Relaxed structures: F-43m BN(110) on R-3m AgScO2(0001)

8 cells of BN(110) on 8 of AgScO2(0001), with [1-1-2] along [1-540]; the film is strained by +0.8% and −4.6% in the plane and +0.5% along its normal. The learned potential PET-MAD placed the film on the substrate, for up to three pairs of terminations. DFT then relaxed up to 6 Å on each side of the interface, with the rest of the substrate held and the rest of the film rigid, and the same atoms of each slab alone.

The interface (Ag24B88N88O48Sc24), relaxed in r2SCAN+rVV10:
272
Lattice="-7.9985 2.7708 0 -1.5997 -8.3122 0 0 0 46.08" pbc="T T F"
Ag -1.501 -6.401 7.073
Ag -3.1 -3.63 7.073
Ag -4.7 -0.859 7.073
Ag -6.3 1.911 7.073
O -9.584 -5.528 8.466
O -6.412 -5.542 8.546
O -3.185 -5.528 8.466
O -8.012 -2.772 8.546
O -4.785 -2.757 8.466
O -1.613 -2.772 8.546
O -6.385 0.014 8.466
O -3.213 -0.001 8.546
Sc -3.218 -7.393 9.479
Sc -4.818 -4.622 9.479
Sc -6.418 -1.852 9.479
Sc -8.017 0.919 9.479
Sc -7.981 -4.601 9.602
Sc -1.582 -4.601 9.602
Sc -3.182 -1.83 9.602
Sc -4.781 0.941 9.602
O -1.627 -6.477 10.568
O -4.775 -6.447 10.557
O -6.375 -3.676 10.557
O -3.227 -3.706 10.568
O -7.975 -0.906 10.557
O -4.827 -0.935 10.568
O -1.576 -0.906 10.557
O -6.426 1.836 10.568
Ag -4.799 -6.465 12.62
Ag -1.6 -6.465 12.62
Ag -6.399 -3.694 12.62
Ag -3.199 -3.694 12.62
Ag -7.998 -0.924 12.62
Ag -4.799 -0.924 12.62
Ag -1.6 -0.924 12.62
Ag -6.399 1.847 12.62
O -4.799 -6.465 14.686
O -1.6 -6.465 14.686
O -6.399 -3.694 14.686
O -3.199 -3.694 14.686
O -7.998 -0.924 14.686
O -4.799 -0.924 14.686
O -1.6 -0.924 14.686
O -6.399 1.847 14.686
Sc -6.399 -5.542 15.715
Sc -3.199 -5.542 15.715
Sc -7.998 -2.771 15.715
Sc -4.799 -2.771 15.715
Sc -1.6 -2.771 15.715
Sc -6.399 0 15.715
Sc -3.199 0 15.715
Sc 0 0 15.715
O -3.199 -7.389 16.744
O -7.998 -4.618 16.744
O -4.799 -4.618 16.744
O -1.6 -4.618 16.744
O -6.399 -1.847 16.744
O -3.199 -1.847 16.744
O -7.998 0.924 16.744
O -4.799 0.924 16.744
Ag -3.199 -7.389 18.81
Ag -7.998 -4.618 18.81
Ag -4.799 -4.618 18.81
Ag -1.6 -4.618 18.81
Ag -6.399 -1.847 18.81
Ag -3.199 -1.847 18.81
Ag -7.999 0.924 18.81
Ag -4.799 0.924 18.81
O -3.194 -7.332 20.891
O -8.032 -4.62 20.899
O -4.802 -4.639 20.871
O -1.601 -4.64 20.893
O -6.42 -1.842 20.853
O -3.202 -1.827 20.85
O -7.982 0.932 20.881
O -4.813 0.962 20.893
Sc -6.43 -3.694 21.788
Sc -3.214 -3.669 21.8
Sc -4.812 -6.499 21.904
Sc -8.005 -0.896 21.892
Sc -4.822 -0.885 21.863
Sc -1.561 -0.881 21.858
Sc -1.586 -6.502 22.005
Sc -6.449 1.828 22.079
O -6.407 -5.504 22.904
O -4.791 -2.754 22.922
O -1.651 -2.765 22.941
O -6.412 -0.074 22.949
O -3.217 -0.017 22.916
O -0.046 -0.002 22.929
O -3.205 -5.466 23.028
O -7.944 -2.713 23.007
Ag -5.345 -4.922 24.527
Ag -1.943 -4.556 24.495
Ag -6.318 -2.042 24.46
Ag -2.867 -1.507 24.476
N -3.494 -7.121 26.14
N -0.717 -3.692 26.146
N -1.318 -1.252 26.145
N -7.545 -5.777 26.191
N -4.121 -4.697 26.208
N -8.116 -3.351 26.177
N -4.723 -2.274 26.163
N -5.302 0.134 26.166
B -3.069 -5.725 26.274
B -7.135 -4.389 26.312
B -7.669 -1.96 26.261
B -4.293 -0.866 26.312
B -3.734 -3.301 26.364
B -0.948 0.161 26.353
B -8.356 0.476 26.359
B -4.962 1.525 26.356
N -1.544 -7.86 27.438
N -5.529 -6.464 27.436
N -2.127 -5.423 27.45
B -1.586 -3.979 27.44
B -8.983 -3.625 27.411
N -2.733 -2.999 27.447
N -6.733 -1.624 27.446
B -2.191 -1.539 27.447
N -3.322 -0.571 27.445
B -6.187 -0.17 27.405
N -7.35 0.787 27.431
B -2.777 0.896 27.403
B -6.804 2.255 27.411
B -4.998 -5.009 27.459
N -6.135 -4.047 27.452
B -5.603 -2.59 27.452
N -3.542 -7.164 28.742
N -7.55 -5.792 28.747
B -2.983 -5.704 28.749
N -0.745 -3.704 28.742
N -8.144 -3.361 28.746
N -4.743 -2.317 28.744
B -7.586 -1.897 28.746
N -1.344 -1.282 28.744
B -4.187 -0.846 28.75
N -5.348 0.102 28.74
N -4.14 -4.743 28.751
B -6.995 -4.324 28.751
B -3.592 -3.279 28.763
B -0.789 0.19 28.753
B -8.187 0.527 28.756
B -4.792 1.565 28.752
N -1.543 -7.859 30.024
N -5.542 -6.474 30.024
N -2.143 -5.435 30.024
B -4.983 -5.01 30.024
N -6.142 -4.05 30.024
B -1.583 -3.971 30.024
B -8.982 -3.625 30.024
N -2.743 -3.011 30.024
B -5.583 -2.586 30.024
N -6.742 -1.625 30.024
B -2.183 -1.547 30.024
N -3.343 -0.586 30.024
B -6.183 -0.162 30.024
N -7.342 0.799 30.024
B -2.783 0.877 30.024
B -6.783 2.263 30.024
N -3.543 -7.167 31.307
N -7.542 -5.781 31.307
B -2.983 -5.703 31.307
N -4.142 -4.742 31.307
B -6.982 -4.318 31.307
N -0.743 -3.703 31.307
N -8.142 -3.357 31.307
B -3.583 -3.279 31.307
N -4.742 -2.318 31.307
B -7.582 -1.893 31.307
N -1.343 -1.279 31.307
B -4.183 -0.854 31.307
N -5.342 0.107 31.307
B -0.784 0.185 31.307
B -8.182 0.531 31.307
B -4.783 1.57 31.307
N -1.543 -7.859 32.589
N -5.542 -6.474 32.589
N -2.143 -5.435 32.589
B -4.983 -5.01 32.589
N -6.142 -4.05 32.589
B -1.583 -3.971 32.589
B -8.982 -3.625 32.589
N -2.743 -3.011 32.589
B -5.583 -2.586 32.589
N -6.742 -1.625 32.589
B -2.183 -1.547 32.589
N -3.343 -0.586 32.589
B -6.183 -0.162 32.589
N -7.342 0.799 32.589
B -2.783 0.877 32.589
B -6.783 2.263 32.589
N -3.543 -7.167 33.872
N -7.542 -5.781 33.872
B -2.983 -5.703 33.872
N -4.142 -4.742 33.872
B -6.982 -4.318 33.872
N -0.743 -3.703 33.872
N -8.142 -3.357 33.872
B -3.583 -3.279 33.872
N -4.742 -2.318 33.872
B -7.582 -1.893 33.872
N -1.343 -1.279 33.872
B -4.183 -0.854 33.872
N -5.342 0.107 33.872
B -0.784 0.185 33.872
B -8.182 0.531 33.872
B -4.783 1.57 33.872
N -1.543 -7.859 35.154
N -5.542 -6.474 35.154
N -2.143 -5.435 35.154
B -4.983 -5.01 35.154
N -6.142 -4.05 35.154
B -1.583 -3.971 35.154
B -8.982 -3.625 35.154
N -2.743 -3.011 35.154
B -5.583 -2.586 35.154
N -6.742 -1.625 35.154
B -2.183 -1.547 35.154
N -3.343 -0.586 35.154
B -6.183 -0.162 35.154
N -7.342 0.799 35.154
B -2.783 0.877 35.154
B -6.783 2.263 35.154
N -3.545 -7.166 36.431
N -7.544 -5.781 36.431
B -2.986 -5.703 36.411
N -4.144 -4.742 36.431
B -6.985 -4.318 36.411
N -0.745 -3.703 36.431
N -8.144 -3.357 36.431
B -3.586 -3.279 36.411
N -4.744 -2.318 36.431
B -7.585 -1.893 36.411
N -1.345 -1.278 36.431
B -4.186 -0.854 36.411
N -5.344 0.107 36.431
B -0.786 0.185 36.411
B -8.185 0.531 36.411
B -4.786 1.57 36.411
N -1.53 -7.851 37.733
N -5.529 -6.465 37.733
N -2.13 -5.426 37.733
N -6.129 -4.041 37.733
N -2.73 -3.002 37.733
N -6.729 -1.617 37.733
N -3.33 -0.578 37.733
N -7.329 0.808 37.733
B -4.988 -5.008 37.753
B -1.589 -3.97 37.753
B -8.988 -3.623 37.753
B -5.588 -2.584 37.753
B -2.189 -1.545 37.753
B -6.188 -0.16 37.753
B -2.789 0.879 37.753
B -6.788 2.265 37.753
B -3.167 -5.752 38.779
B -7.167 -4.366 38.779
B -3.767 -3.327 38.779
B -7.767 -1.942 38.779
B -4.367 -0.903 38.779
B -0.968 0.136 38.779
B -8.366 0.482 38.779
B -4.967 1.521 38.779
N -3.51 -7.135 39.012
N -7.509 -5.75 39.012
N -4.11 -4.711 39.012
N -0.711 -3.672 39.012
N -8.109 -3.325 39.012
N -4.71 -2.286 39.012
N -1.311 -1.247 39.012
N -5.31 0.138 39.012
